Relaxed surfaces of LaBiO4 (P2/c)

Miller indices refer to the conventional cell with roughly a = 5.5 Å, b = 5.8 Å, c = 5.5 Å, beta = 97.0°. A slab's termination, or an adsorbate's site, needn't be the most stable one. Unless it was free, the lattice is the bulk crystal's, which may come from another functional.

A (111) slab (8 Bi, 8 La and 32 O atoms), relaxed in r2SCAN+rVV10:
48
Lattice="7.8718 0 0 3.7425 7.0592 0 0 0 29.669" pbc="T T F"
O 7.203 4.872 8.533
O 8.379 4.104 8.96
O 4.407 3.776 9.323
O 6.71 0.524 9.482
La 6.637 2.912 9.97
La 8.493 6.25 9.989
Bi 4.232 6.435 10.053
Bi 2.91 3.042 10.448
O 1.155 2.07 10.63
O 4.165 1.399 10.825
O 10.428 5.072 10.831
O 6.776 5.113 11.32
O 4.209 6.84 12.063
O 6.415 2.359 12.37
O 3.112 2.996 12.612
O 8.792 6.61 12.64
Bi 4.654 1.573 13.022
La 8.676 1.747 13.234
Bi 6.969 5.427 13.323
La 2.895 5.382 13.393
O 2.865 0.389 13.825
O 8.476 4.104 13.841
O 5.176 4.773 13.977
O 7.258 0.416 14.665
O 4.757 2.007 15.004
O 2.71 4.71 15.692
O 1.278 2.035 15.844
O 7.281 5.379 15.828
La 4.991 4.101 16.276
Bi 8.789 4.056 16.346
La 3.339 0.676 16.435
Bi 7.36 0.851 16.647
O 6.966 2.873 17.029
O 4.774 6.486 17.057
O 5.6 0.064 17.3
O 3.677 2.643 17.607
O 8.981 4.369 18.349
O 7.85 1.024 18.844
O 5.33 4.411 18.838
O 2.988 0.353 19.039
Bi 4.976 6.441 19.221
Bi 3.654 3.048 19.616
La 7.265 3.233 19.68
La 9.12 6.57 19.699
O 5.305 1.899 20.187
O 3.478 5.707 20.346
O 7.378 5.379 20.709
O 8.554 4.611 21.136

A (11-1) slab (8 Bi, 8 La and 32 O atoms), relaxed in r2SCAN+rVV10:
48
Lattice="7.3669 0 0 -3.5563 7.0227 0 0 0 27.8298" pbc="T T F"
O 2.647 5.301 7.739
O 5.112 2.431 7.986
O -0.667 5.063 7.971
O 0.766 1.986 8.452
La 2.965 2.972 8.738
O 3.187 0.537 8.823
Bi 1.09 6.142 8.754
La -2.646 6.612 8.865
Bi -0.764 3.245 9.022
O 6.111 0.071 9.83
O 0.977 4.391 9.905
O 4.71 4.415 9.957
O -0.955 2.749 11.084
O 1.271 0.093 11.213
O 2.885 2.616 11.191
O 0.619 6.584 11.925
Bi 4.635 3.83 11.974
La 6.421 0.482 12.157
La 0.955 4.19 12.324
Bi 2.723 0.881 12.41
O 3.166 5.128 12.481
O -1.27 4.645 13.121
O 4.488 2.059 13.164
O 0.951 1.929 13.339
O 2.606 0.336 14.49
O 6.435 0.206 14.666
O 1.27 4.643 14.709
O 4.2 4.16 15.349
Bi 0.833 1.384 15.42
La -0.955 5.099 15.505
La 4.502 1.784 15.673
O -0.619 2.704 15.904
Bi 2.732 5.458 15.856
O 2.285 2.173 16.617
O -2.885 6.672 16.639
O 0.955 6.539 16.745
O -0.977 4.897 17.925
O 2.657 4.873 17.873
O 4.812 2.194 17.999
Bi 0.764 6.043 18.808
O 0.369 1.729 19.006
La 2.646 2.676 18.965
Bi -1.09 3.146 19.076
La -2.965 6.316 19.092
O 2.791 0.279 19.378
O 2.255 6.857 19.844
O 0.667 4.225 19.859
O 4.719 3.987 20.09

A (101) slab (6 Bi, 6 La and 24 O atoms), relaxed in r2SCAN+rVV10:
36
Lattice="5.7108 0 0 0 8.1782 0 0 0 29.2459" pbc="T T F"
O 0.04 5.442 9.453
O 0.701 6.735 9.71
Bi 3.855 3.013 9.983
La 4.034 6.934 10.009
O 2.679 0.874 10.13
O 3.053 4.919 10.132
O 5.383 3.108 11.364
La 1.155 5.072 11.583
O 2.616 2.881 11.838
Bi 1.863 0.933 12.011
O 5.136 6.837 12.111
O 2.446 7.102 12.103
O 0.408 1.175 13.349
La 4.443 2.97 13.613
O 3.22 0.818 13.702
O 3.208 5.024 13.79
Bi 3.966 6.985 13.783
O 0.437 4.64 13.94
O 5.274 7.284 15.306
O 2.491 2.928 15.544
Bi 1.745 4.938 15.463
O 2.503 6.9 15.456
La 1.268 0.775 15.633
O 5.303 2.571 15.897
O 3.265 4.822 17.143
O 0.575 5.087 17.135
Bi 3.848 2.812 17.235
O 3.094 0.864 17.408
La 4.556 6.852 17.663
O 0.328 0.637 17.881
O 3.032 2.872 19.115
O 2.658 7.004 19.113
La 1.677 4.99 19.237
Bi 1.856 0.733 19.263
O 5.009 5.189 19.535
O 5.671 6.482 19.792

A (010) slab (4 Bi, 4 La and 16 O atoms), relaxed in r2SCAN+rVV10:
24
Lattice="5.4177 0 0 -0.582 5.5576 0 0 0 26.1374" pbc="T T F"
O 1.491 0.268 7.74
O 3.636 2.511 7.74
La -0.437 4.168 8.583
Bi 2.563 1.389 9.003
O 4.007 0.009 9.757
O 1.119 2.77 9.757
O 1.488 0.01 10.525
O 3.638 2.768 10.525
Bi 2.272 4.168 11.254
La -0.146 1.389 11.75
O 0.996 3.321 12.571
O 3.548 5.016 12.571
O 1.287 0.542 13.567
O 3.839 2.237 13.567
La -0.437 4.168 14.388
Bi 2.563 1.389 14.884
O 1.197 2.789 15.613
O 3.347 5.547 15.613
O 3.716 2.787 16.381
O 0.828 5.549 16.381
Bi 2.272 4.168 17.135
La -0.146 1.389 17.555
O 1.2 3.046 18.397
O 3.345 5.29 18.397

A (11-1) slab (8 Bi, 8 La and 32 O atoms), relaxed in r2SCAN+rVV10:
48
Lattice="7.3669 0 0 -3.5563 7.0227 0 0 0 30.4026" pbc="T T F"
O 0.532 2.216 8.808
O 1.956 2.275 8.886
O -2.254 6.55 9.583
Bi 4.812 4.231 9.686
O 0.777 6.521 9.716
La 6.534 0.483 10.138
Bi 2.794 0.743 10.305
La 1.036 4.135 10.346
O 3.119 5.117 10.405
O 4.354 2.162 10.71
O -1.159 4.364 11.168
O 0.868 1.87 11.384
O 2.746 0.307 12.362
O 6.337 0.226 12.533
O 1.269 4.539 12.689
O 4.189 4.225 13.27
Bi 0.822 1.474 13.397
La -0.957 5.123 13.438
La 4.479 1.86 13.465
Bi 2.703 5.51 13.738
O -0.683 2.718 13.883
O -2.868 6.693 14.45
O 2.354 2.215 14.473
O 0.955 6.603 14.616
O 2.601 4.95 15.787
O 4.758 2.316 15.93
O -0.943 4.86 15.953
O 0.429 1.813 16.52
Bi 0.853 6.043 16.664
La 2.633 2.671 16.938
Bi -1.077 3.056 17.005
La -2.853 6.43 16.964
O 2.924 0.306 17.133
O 2.288 7.014 17.713
O 0.775 4.305 17.87
O 4.367 4.223 18.041
O -1.122 2.661 19.018
O 0.904 0.167 19.235
O 2.759 2.369 19.692
O 0.437 6.437 19.997
La 6.077 0.395 20.056
Bi 4.319 3.788 20.097
La 0.578 4.048 20.265
Bi 2.301 0.3 20.717
O 2.78 5.032 20.687
O -1.557 5.004 20.819
O 5.156 2.256 21.517
O -0.787 2.315 21.594

A (11-1) slab (12 Bi, 12 La and 48 O atoms), relaxed in r2SCAN+rVV10 with the first 24 atoms held:
72
Lattice="7.3669 0 0 -3.5563 7.0227 0 0 0 34.477" pbc="T T F"
O 2.622 0.341 14.467
O 6.395 0.211 14.649
O 1.262 4.655 14.694
O 4.2 4.196 15.335
Bi 0.825 1.425 15.38
La -0.953 5.105 15.501
La 4.509 1.805 15.652
O -0.644 2.714 15.818
Bi 2.731 5.485 15.773
O 2.295 2.255 16.459
O -2.839 6.699 16.505
O 0.934 6.569 16.686
O 2.622 4.985 17.791
O 4.818 2.276 18.018
O -0.971 4.855 17.973
O 0.389 1.817 18.659
Bi 0.825 6.069 18.704
La 2.604 2.726 18.825
La -2.858 6.449 18.976
O 2.913 0.335 19.142
Bi -1.08 3.106 19.097
O 0.717 4.32 19.828
O 2.295 6.899 19.783
O 4.49 4.19 20.01
O 2.655 5.297 7.731
O 5.113 2.44 7.967
O -0.665 5.062 7.964
O 0.768 1.983 8.435
La 2.968 2.97 8.731
Bi 1.097 6.141 8.743
O 3.195 0.536 8.811
La -2.639 6.608 8.85
Bi -0.76 3.24 9.007
O 6.119 0.081 9.808
O 0.989 4.387 9.889
O 4.702 4.415 9.953
O -0.95 2.756 11.07
O 1.277 0.087 11.199
O 2.886 2.611 11.19
O 0.629 6.584 11.886
Bi 4.637 3.835 11.968
La 6.423 0.485 12.133
La 0.952 4.191 12.305
Bi 2.731 0.869 12.4
O 3.166 5.128 12.491
O -1.267 4.66 13.108
O 4.504 2.064 13.152
O 0.938 1.925 13.311
O -1.192 2.606 21.166
O 2.609 2.466 21.325
O -2.544 6.894 21.369
O 0.39 6.425 21.986
Bi 4.382 3.662 22.077
La 6.16 0.34 22.172
La 0.689 4.046 22.344
Bi 2.476 0.696 22.509
O 2.927 4.969 22.591
O 4.226 1.919 23.287
O -1.532 4.444 23.278
O 0.695 1.775 23.407
O 2.411 0.116 24.524
O 6.123 0.144 24.588
O 0.993 4.449 24.669
Bi 0.505 1.29 25.47
La -1.172 4.945 25.627
La 4.145 1.561 25.746
O 3.918 3.995 25.666
Bi 2.46 5.413 25.734
O -1.023 2.548 26.042
O 2 2.091 26.51
O -3.146 6.491 26.513
O 0.902 6.257 26.746
